Relaxed crystal structures

Na4WO5 (C2/m), relaxed in r2SCAN:
{"group": "C2/m", "cell": {"a": 5.659, "b": 15.827, "c": 5.625, "beta": 109.57}, "sites": [["W", "4g", 0, 0.1045, 0], ["Na", "4g", 0, 0.3025, 0], ["Na", "2b", 0, 0.5, 0], ["Na", "2c", 0, 0, 0.5], ["Na", "4h", 0, 0.2032, 0.5], ["Na", "4h", 0, 0.4076, 0.5], ["O", "4i", 0.1984, 0, 0.1984], ["O", "8j", 0.2182, 0.1802, 0.2212], ["O", "8j", 0.2049, 0.0997, 0.794]]}

Na4WO5 (P21/c), relaxed in r2SCAN:
{"group": "P2_1/n", "cell": {"a": 7.261, "b": 9.193, "c": 7.091, "beta": 90.01}, "sites": [["W", "4e", 0.152, 0.1271, 0.9486], ["Na", "4e", 0.5492, 0.1287, 0.1498], ["Na", "4e", 0.946, 0.1258, 0.361], ["Na", "4e", 0.3367, 0.124, 0.5372], ["Na", "4e", 0.74, 0.1267, 0.7541], ["O", "4e", 0.1205, 0.9029, 0.9596], ["O", "4e", 0.393, 0.1157, 0.8649], ["O", "4e", 0.1312, 0.3288, 0.9572], ["O", "4e", 0.2268, 0.1212, 0.2068], ["O", "4e", 0.0613, 0.1213, 0.6954]]}

Na4WO5 (P-1), relaxed in r2SCAN:
{"group": "P-1", "cell": {"a": 5.659, "b": 6.413, "c": 7.266, "alpha": 75.09, "beta": 106.97, "gamma": 108.17}, "sites": [["W", "2i", 0.0974, 0.8429, 0.2099], ["Na", "2i", 0.3251, 0.5564, 0.6101], ["Na", "2i", 0.5153, 0.2545, 0.0066], ["Na", "2i", 0.6977, 0.956, 0.3932], ["Na", "2i", 0.9057, 0.6514, 0.7982], ["O", "2i", 0.8439, 0.0383, 0.0772], ["O", "2i", 0.0038, 0.7687, 0.4463], ["O", "2i", 0.347, 0.6848, 0.2774], ["O", "2i", 0.3487, 0.1059, 0.2815], ["O", "2i", 0.8391, 0.5965, 0.1158]]}

Na4WO5 (P-1), relaxed in r2SCAN:
{"group": "P-1", "cell": {"a": 5.639, "b": 6.421, "c": 7.207, "alpha": 76.22, "beta": 81.17, "gamma": 106.12}, "sites": [["W", "2i", 0.8986, 0.7954, 0.2114], ["Na", "2i", 0.6974, 0.3937, 0.6031], ["Na", "1d", 0.5, 0, 0], ["Na", "1e", 0.5, 0.5, 0], ["Na", "2i", 0.3211, 0.1072, 0.3865], ["Na", "2i", 0.0928, 0.6976, 0.7975], ["O", "2i", 0.1566, 0.1163, 0.0801], ["O", "2i", -0.0127, 0.7683, 0.45], ["O", "2i", 0.647, 0.5126, 0.2719], ["O", "2i", 0.1498, 0.6783, 0.1159], ["O", "2i", 0.6517, 0.9317, 0.2872]]}

Na4B2O5 (C2/c), relaxed in r2SCAN:
{"group": "C2/c", "cell": {"a": 10.607, "b": 7.966, "c": 6.211, "beta": 110.48}, "sites": [["Na", "8f", 0.133, 0.4633, 0.4224], ["Na", "8f", 0.1417, 0.8268, 0.2733], ["B", "8f", 0.0914, 0.1624, 0.1669], ["O", "4e", 0, 0.0722, 0.25], ["O", "8f", 0.2168, 0.0979, 0.2154], ["O", "8f", 0.0452, 0.303, 0.0398]]}

Na4WO5 (C2/c), relaxed in r2SCAN:
{"group": "C2/c", "cell": {"a": 5.704, "b": 15.699, "c": 6.271, "beta": 122.83}, "sites": [["W", "4e", 0, 0.1023, 0.25], ["Na", "4e", 0, 0.3039, 0.25], ["Na", "4e", 0, 0.5001, 0.25], ["Na", "4e", 0, 0.7014, 0.25], ["Na", "4e", 0, 0.9016, 0.25], ["O", "4a", 0, 0, 0], ["O", "8f", -0.0048, 0.1831, 0.4649], ["O", "8f", 0.39, 0.0961, 0.4448]]}

Na3BO3 (Cmcm), relaxed in r2SCAN:
{"group": "Cmcm", "cell": {"a": 7.603, "b": 9.307, "c": 4.636}, "sites": [["B", "4c", 0, 0.2094, 0.25], ["O", "4c", 0, 0.3607, 0.25], ["O", "8g", 0.1601, 0.1383, 0.25], ["Na", "8g", 0.2929, 0.388, 0.25], ["Na", "4c", 0, 0.6022, 0.25]]}

Na2BeO2 (Ibam), relaxed in r2SCAN:
{"group": "Ibam", "cell": {"a": 5.052, "b": 9.068, "c": 4.425}, "sites": [["Be", "4a", 0, 0, 0.25], ["O", "8j", 0.1777, 0.0953, 0], ["Na", "8j", 0.1457, 0.3483, 0]]}

Na2BeO2 (Fmmm), relaxed in r2SCAN:
{"group": "Fmmm", "cell": {"a": 6.733, "b": 6.93, "c": 18.286}, "sites": [["Be", "8i", 0, 0, 0.0601], ["Be", "8i", 0, 0, 0.1769], ["O", "8g", 0.1874, 0, 0], ["O", "16m", 0, 0.1763, 0.1214], ["O", "8i", 0, 0, 0.258], ["Na", "8h", 0, 0.3022, 0], ["Na", "16n", 0.325, 0, 0.1272], ["Na", "8f", 0.25, 0.25, 0.25]]}

Na2BeO2 (P21/c), relaxed in r2SCAN:
{"group": "P2_1/c", "cell": {"a": 7.841, "b": 5.279, "c": 12.786, "beta": 118.43}, "sites": [["Na", "4e", 0.0726, 0.0513, 0.1257], ["Na", "4e", 0.1758, 0.5563, 0.2653], ["Na", "4e", 0.3539, 0.6688, 0.5344], ["Na", "4e", 0.4194, 0.1188, 0.6675], ["Be", "4e", 0.0896, 0.0426, 0.4609], ["Be", "4e", 0.2603, 0.118, 0.3771], ["O", "4e", 0.1266, 0.6155, 0.8584], ["O", "4e", 0.1315, 0.6321, 0.0772], ["O", "4e", 0.2455, 0.2246, 0.977], ["O", "4e", 0.3622, 0.1914, 0.3062]]}
